Relaxed structures: R32 Ga7Te10(01-12) on Cmc21 BaMgF4(010)

1 cell of Ga7Te10(01-12) on 6 of BaMgF4(010), with [01-1-1] along [20-1]; the film is strained by −1.3% and −2.1% in the plane and +1.1% along its normal. The learned potential PET-MAD placed the film on the substrate, for up to three pairs of terminations. DFT then relaxed up to 6 Å on each side of the interface, with the rest of the substrate held and the rest of the film rigid, and the same atoms of each slab alone.

The interface (36 Ba, 144 F, 56 Ga, 36 Mg and 80 Te atoms), relaxed in r2SCAN+rVV10:
352
Lattice="8.217 5.7646 0 -8.217 11.5293 0 0 0 64" pbc="T T F"
F -2.054 4.315 6.772
F 2.054 4.315 6.772
F -6.163 10.079 6.772
F -2.054 10.079 6.772
F 2.054 10.079 6.772
F -2.054 15.844 6.772
F -2.054 7.196 7.148
F 2.054 7.196 7.148
F 6.163 7.196 7.148
F -6.163 12.96 7.148
F -2.054 12.96 7.148
F 2.054 12.96 7.148
Ba -0.003 2.891 7.636
Ba 4.106 2.891 7.636
Ba -4.111 8.656 7.636
Ba -0.003 8.656 7.636
Ba 4.106 8.656 7.636
Ba -0.003 14.42 7.636
Mg -2.053 5.606 8.213
Mg 2.055 5.606 8.213
Mg 6.163 5.606 8.213
Mg -6.162 11.371 8.213
Mg -2.054 11.371 8.213
Mg 2.055 11.371 8.213
F 0 5.572 8.384
F 4.108 5.572 8.384
F -4.109 11.337 8.384
F 0 11.337 8.384
F 4.108 11.337 8.384
F 0 17.101 8.384
F -2.055 3.886 9.294
F 2.054 3.886 9.294
F -6.163 9.651 9.294
F -2.055 9.651 9.294
F 2.054 9.651 9.294
F -2.055 15.416 9.294
F -2.054 6.725 9.846
F 2.054 6.725 9.846
F 6.163 6.726 9.846
F -6.163 12.49 9.846
F -2.054 12.49 9.846
F 2.054 12.49 9.846
F 0.001 2.664 10.675
F -4.108 8.429 10.675
F 0.001 8.429 10.675
F 4.109 8.429 10.675
F -4.108 14.194 10.675
F 0.001 14.194 10.675
Mg 2.055 2.69 10.817
Mg -2.053 8.455 10.817
Mg 2.055 8.455 10.817
Mg 6.164 8.455 10.817
Mg -2.053 14.22 10.817
Mg 2.055 14.22 10.817
Ba 0 5.752 11.645
Ba 4.108 5.752 11.645
Ba -4.109 11.516 11.645
Ba 0 11.516 11.645
Ba 4.108 11.516 11.645
Ba 0 17.281 11.645
F -2.054 4.199 12.004
F 2.054 4.199 12.004
F -6.163 9.963 12.004
F -2.054 9.963 12.004
F 2.054 9.963 12.004
F -2.054 15.728 12.004
F 2.054 1.515 12.372
F -2.054 7.279 12.372
F 2.054 7.279 12.372
F 6.163 7.279 12.372
F -2.054 13.044 12.372
F 2.054 13.044 12.372
F 0 4.397 13.894
F 4.109 4.397 13.894
F -4.109 10.162 13.894
F 0 10.162 13.894
F 4.109 10.162 13.894
F 0 15.926 13.894
F 0 1.316 14.262
F -4.108 7.081 14.262
F 0 7.081 14.262
F 4.109 7.081 14.262
F -4.109 12.846 14.262
F 0 12.846 14.262
Ba 2.054 2.869 14.621
Ba -2.054 8.634 14.621
Ba 2.054 8.634 14.621
Ba 6.163 8.634 14.621
Ba -2.054 14.399 14.621
Ba 2.054 14.399 14.621
Mg 0 5.569 15.447
Mg 4.109 5.569 15.447
Mg -4.109 11.334 15.447
Mg 0 11.334 15.447
Mg 4.108 11.334 15.447
Mg 0 17.099 15.447
F -2.054 5.54 15.571
F 2.054 5.54 15.571
F 6.163 5.54 15.571
F -6.163 11.304 15.571
F -2.054 11.304 15.571
F 2.054 11.304 15.571
F 0 3.819 16.376
F 4.109 3.819 16.376
F -4.108 9.584 16.376
F 0 9.584 16.376
F 4.108 9.584 16.376
F 0 15.349 16.376
F 0 0.937 17.012
F -4.109 6.702 17.012
F 0 6.702 17.012
F 4.109 6.702 17.012
F -4.109 12.466 17.012
F 0 12.466 17.012
F 2.054 2.657 17.817
F -2.054 8.422 17.817
F 2.054 8.422 17.817
F 6.163 8.422 17.817
F -2.054 14.187 17.817
F 2.054 14.187 17.817
Mg 0 2.687 17.941
Mg -4.109 8.452 17.941
Mg 0 8.452 17.941
Mg 4.109 8.452 17.941
Mg -4.109 14.216 17.941
Mg 0 14.216 17.941
Ba -2.054 5.752 18.767
Ba 2.054 5.752 18.767
Ba 6.163 5.752 18.767
Ba -6.163 11.516 18.767
Ba -2.054 11.516 18.767
Ba 2.054 11.516 18.767
F 0 4.199 19.126
F 4.109 4.199 19.126
F -4.109 9.963 19.126
F 0 9.963 19.126
F 4.109 9.963 19.126
F 0 15.728 19.126
F 0 1.515 19.494
F -4.109 7.279 19.494
F 0 7.279 19.494
F 4.109 7.279 19.494
F -4.109 13.044 19.494
F 0 13.044 19.494
F -2.054 4.397 21.016
F 2.054 4.397 21.016
F 6.163 4.397 21.016
F -6.163 10.162 21.016
F -2.054 10.162 21.016
F 2.054 10.162 21.016
F -2.054 7.081 21.384
F 2.054 7.081 21.384
F 6.163 7.081 21.384
F -6.163 12.846 21.384
F -2.054 12.846 21.384
F 2.054 12.846 21.384
Ba -0.003 2.866 21.733
Ba 4.109 8.642 21.745
Ba -4.11 8.617 21.768
Ba 0.003 8.639 21.756
Ba -4.104 14.391 21.759
Ba -0.002 14.387 21.774
Mg -2.106 5.577 22.575
Mg 2.062 5.576 22.581
Mg 6.202 5.569 22.57
Mg -6.178 11.335 22.572
Mg -2.052 11.331 22.568
Mg 2.08 11.342 22.599
F 4.1 11.295 22.621
F 0.008 17.047 22.646
F -0.01 5.587 22.739
F -4.109 11.308 22.716
F 0.017 11.307 22.733
F 4.111 5.56 22.77
F 2.013 3.766 23.407
F -2.035 3.801 23.479
F 2.053 9.582 23.533
F -2.042 15.346 23.494
F -2.069 9.594 23.557
F -6.121 9.655 23.649
F 6.23 6.743 24.12
F -2.159 6.792 24.104
F -6.218 12.482 24.114
F -2.028 12.507 24.084
F 2.057 6.751 24.189
F 2.124 12.534 24.152
F -4.09 14.183 24.852
F 0.002 2.718 25.018
F 0.036 8.434 25.012
F 4.087 8.37 24.979
F 0.009 14.189 24.969
Mg 2.09 2.706 25.051
Mg 6.139 8.482 25.124
Mg -2.047 14.235 25.119
F -4.133 8.521 25.194
Mg -2.035 8.484 25.2
Mg 2.068 8.511 25.178
Mg 2.023 14.248 25.227
Ba -0.07 5.681 25.576
Ba 4.2 5.773 25.713
Ba -4.1 11.499 25.768
Ba -0.015 11.542 25.81
F 2.159 4.403 25.891
Ba -0.015 0.137 26.038
F -2.129 4.344 26.072
F -2.033 15.85 26.142
Ba -4.105 5.904 26.195
F -2.027 10.071 26.259
F 2.072 10.071 26.27
F -1.907 7.213 26.642
F 6.127 7.276 26.645
F -6.246 9.984 26.569
F -2.139 12.947 26.554
F -6.054 13.044 26.552
F 1.93 13.001 26.7
F 2.099 7.324 26.91
Te 1.044 4.376 28.614
Ga 1.615 6.851 28.793
Ga -6.553 9.688 28.842
Te -0.538 14.281 28.982
Te -4.243 8.547 29.087
Te -2.936 4.441 29.363
Te -6.4 12.209 29.416
Te -0.494 8.105 29.746
Ga -0.697 5.356 30.279
Ga -4.258 6.265 30.518
Te 4.068 3.545 30.617
Te 3.298 7.438 30.76
Te -2.361 11.384 31.217
Ga -1.52 15.399 31.208
Te 1.582 11.444 31.481
Ga -3.973 9.469 31.613
Ga 1.186 8.797 31.721
Ga -7.053 11.814 31.88
Ga 2.609 5.205 32.086
Te 6.81 6.423 32.141
Ga -3.584 13.271 32.448
Te 0.125 4.66 32.605
Te -2.941 7.277 32.663
Te -6.317 9.436 32.813
Te 4.822 9.412 33.611
Ga 3.244 11.539 33.583
Te 2.357 1.73 33.758
Te -1.627 14.185 34.009
Te 0.533 8.48 34.221
Ga 6.113 5.23 34.469
Te 3.463 5.432 34.614
Ga -5.354 10.909 34.847
Ga 2.958 8.001 34.873
Te -2.925 10.455 35.485
Te 1.859 12.445 35.493
Ga -2.551 4.118 36.103
Ga -2.55 12.899 36.124
Te -0.277 2.812 36.348
Ga 7.268 6.01 36.503
Te -2.183 6.559 36.758
Te -6.89 10.477 36.959
Te 3.597 2.606 37.26
Te 3.675 8.648 37.358
Ga 2.132 10.788 37.454
Te -0.118 9.467 37.954
Te -0.839 13.322 38.129
Te 1.695 5.639 38.515
Ga -5.442 12.007 38.589
Ga 0.126 3.638 38.848
Te 5.851 5.808 38.771
Ga -2.839 14.773 39.133
Ga -2.851 6.113 39.189
Ga -1.497 11.146 39.463
Te 2.787 12.307 39.548
Ga 0.635 7.641 39.729
Te -3.909 10.33 39.799
Te -2.144 3.741 40.188
Te 1.292 1.804 40.356
Ga 7.5 5.915 40.867
Te 0.784 15.271 40.962
Te -1.647 7.572 41.062
Te 2.567 8.48 41.352
Te -3.49 14.304 41.565
Ga 2.089 11.055 41.813
Te -0.56 11.256 41.958
Ga -1.161 5.205 42.191
Ga -1.065 13.826 42.217
Te 1.269 4.75 42.829
Te 6.053 6.74 42.837
Ga -6.575 9.943 43.447
Ga 1.643 7.194 43.468
Te -4.301 8.636 43.692
Ga 3.245 11.835 43.847
Te -6.206 12.383 44.102
Te -2.697 4.772 44.303
Te -0.426 8.431 44.604
Te -0.348 14.472 44.702
Ga 6.325 5.083 44.798
Te 4.076 3.762 45.298
Te 3.354 7.618 45.473
Ga -1.248 6.302 45.933
Te -2.328 11.463 45.859
Te 1.828 11.632 46.115
Ga -3.897 9.462 46.191
Ga 1.355 9.068 46.477
Ga -6.874 11.938 46.533
Ga 2.697 5.441 46.807
Te 6.981 6.603 46.892
Te 0.284 4.625 47.143
Ga -3.388 13.466 47.073
Te -6.167 9.565 47.532
Te -2.731 7.628 47.7
Ga 3.477 11.74 48.211
Te 4.978 9.566 48.306
Te 2.546 1.867 48.406
Te -1.456 14.304 48.696
Te 0.703 8.599 48.909
Ga 6.283 5.35 49.157
Te 3.634 5.551 49.302
Ga -5.184 11.029 49.535
Ga 3.128 8.121 49.56
Te -2.754 10.575 50.173
Te 2.03 12.565 50.181
Ga -2.381 4.238 50.791
Ga -2.38 13.019 50.812
Te -0.107 2.932 51.035
Ga 7.439 6.13 51.19
Te -2.013 6.678 51.445
Te -6.72 10.597 51.646
Te 3.768 2.726 51.947
Te 3.855 8.722 52.048
Ga 2.369 10.881 52.079
Te 0.137 9.503 52.657
Te -0.615 13.432 52.815
Ga -5.37 12.175 53.308
Te 6.051 5.967 53.434
Ga 0.115 3.706 53.557
Ga -2.619 14.956 53.666
Te 1.87 5.603 53.828
Ga -2.538 6.2 53.941
Ga -1.324 11.178 54.042
Te 3.04 12.53 54.105
Ga 0.793 7.832 54.654
Te -2.059 3.819 54.932
Te -3.733 10.893 54.851
Te 1.331 1.91 55.141
Ga 7.731 5.817 55.507
Ga 2.094 10.841 55.785
Te -1.497 7.65 55.87
Te 1.212 15.426 55.985
Te 2.743 8.489 56.306
Ga -0.614 13.793 56.326
Te -3.121 14.608 56.302
Ga 0.127 5.189 56.548
Te -0.346 11.266 56.654
Te 5.751 5.63 57.228

The strained slab of R32 Ga7Te10(01-12) alone (56 Ga and 80 Te atoms), relaxed in r2SCAN+rVV10:
136
Lattice="8.217 5.7646 0 -8.217 11.5293 0 0 0 43.2" pbc="T T F"
Te 1.395 4.812 7.118
Ga 1.863 7.379 7.58
Te -2.705 4.521 8.079
Te -4.318 8.514 8.104
Ga -6.545 9.743 8.44
Te -6.482 12.285 8.48
Te -0.494 14.207 8.522
Ga -0.392 5.421 8.884
Te -0.506 8.152 8.935
Ga -4.073 6.133 9.45
Te 3.936 3.576 9.648
Ga -1.856 15.869 9.833
Te 3.406 7.524 9.976
Te -2.306 11.355 10.361
Te 1.766 11.385 10.502
Ga -3.888 9.387 10.635
Ga 1.235 8.758 10.805
Ga -6.946 11.85 10.969
Ga 2.608 5.352 11.164
Te 6.88 6.442 11.232
Te 0.196 4.507 11.264
Ga -3.523 13.305 11.477
Te -2.831 7.2 11.64
Te -6.24 9.443 11.886
Ga 3.332 11.572 12.64
Te 4.879 9.404 12.725
Te 2.435 1.754 12.846
Te -1.58 14.172 13.094
Te 0.58 8.467 13.306
Ga 6.16 5.217 13.555
Te 3.51 5.418 13.7
Ga -5.308 10.896 13.932
Ga 3.005 7.988 13.958
Te -2.878 10.442 14.57
Te 1.906 12.432 14.578
Ga -2.504 4.105 15.188
Ga -2.503 12.886 15.209
Te -0.23 2.799 15.433
Ga 7.315 5.997 15.588
Te -2.136 6.545 15.843
Te -6.843 10.464 16.044
Te 3.644 2.593 16.345
Te 3.722 8.634 16.444
Ga 2.179 10.775 16.539
Te -0.071 9.454 17.039
Te -0.792 13.309 17.214
Te 1.742 5.626 17.6
Ga -5.395 11.993 17.674
Ga 0.173 3.624 17.933
Te 5.899 5.795 17.856
Ga -2.792 14.759 18.218
Ga -2.804 6.1 18.274
Ga -1.45 11.133 18.549
Te 2.834 12.294 18.633
Ga 0.682 7.628 18.814
Te -3.862 10.317 18.884
Te -2.097 3.728 19.273
Te 1.339 1.791 19.441
Ga 7.547 5.902 19.952
Te 0.831 15.258 20.047
Te -1.6 7.559 20.148
Te 2.614 8.467 20.438
Te -3.443 14.291 20.65
Ga 2.136 11.041 20.898
Te -0.513 11.243 21.043
Ga -1.114 5.191 21.276
Ga -1.018 13.812 21.302
Te 1.316 4.737 21.914
Te 6.1 6.727 21.922
Ga -6.528 9.93 22.532
Ga 1.69 7.181 22.553
Te -4.254 8.623 22.777
Ga 3.292 11.821 22.932
Te -6.16 12.37 23.187
Te -2.65 4.759 23.388
Te -0.379 8.417 23.689
Te -0.301 14.459 23.787
Ga 6.372 5.07 23.883
Te 4.123 3.749 24.383
Te 3.401 7.604 24.558
Te -2.281 11.45 24.944
Ga -1.201 6.288 25.018
Te 1.875 11.619 25.2
Ga -3.85 9.449 25.277
Ga 1.402 9.055 25.562
Ga -6.827 11.925 25.618
Ga 2.744 5.428 25.892
Te 7.028 6.589 25.977
Te 0.331 4.612 26.228
Ga -3.341 13.453 26.158
Te -6.12 9.552 26.617
Te -2.684 7.615 26.785
Ga 3.524 11.727 27.296
Te 5.025 9.553 27.391
Te 2.593 1.854 27.491
Te -1.409 14.291 27.781
Te 0.75 8.586 27.994
Ga 6.33 5.337 28.242
Te 3.681 5.538 28.387
Ga 3.175 8.108 28.646
Ga -5.137 11.016 28.62
Te -2.707 10.562 29.258
Te 2.077 12.551 29.266
Ga -2.334 4.225 29.876
Ga -2.333 13.005 29.897
Te -0.06 2.918 30.12
Ga 7.485 6.117 30.276
Te -1.966 6.665 30.53
Te -6.673 10.583 30.732
Te 3.815 2.713 31.032
Te 3.902 8.708 31.133
Ga 2.416 10.868 31.164
Te 0.184 9.49 31.743
Te -0.568 13.419 31.9
Ga -5.323 12.162 32.393
Te 6.098 5.954 32.519
Ga 0.162 3.693 32.642
Ga -2.572 14.942 32.751
Te 1.917 5.589 32.913
Ga -2.491 6.187 33.026
Ga -1.277 11.165 33.127
Te 3.087 12.517 33.19
Ga 0.84 7.818 33.74
Te -3.686 10.88 33.936
Te -2.012 3.806 34.017
Te 1.378 1.896 34.226
Ga 7.778 5.804 34.592
Ga 2.141 10.828 34.871
Te -1.451 7.637 34.956
Te 1.259 15.413 35.07
Te 2.79 8.476 35.391
Ga -0.567 13.78 35.411
Te -3.074 14.595 35.387
Ga 0.174 5.176 35.633
Te -0.299 11.253 35.739
Te 5.798 5.617 36.313
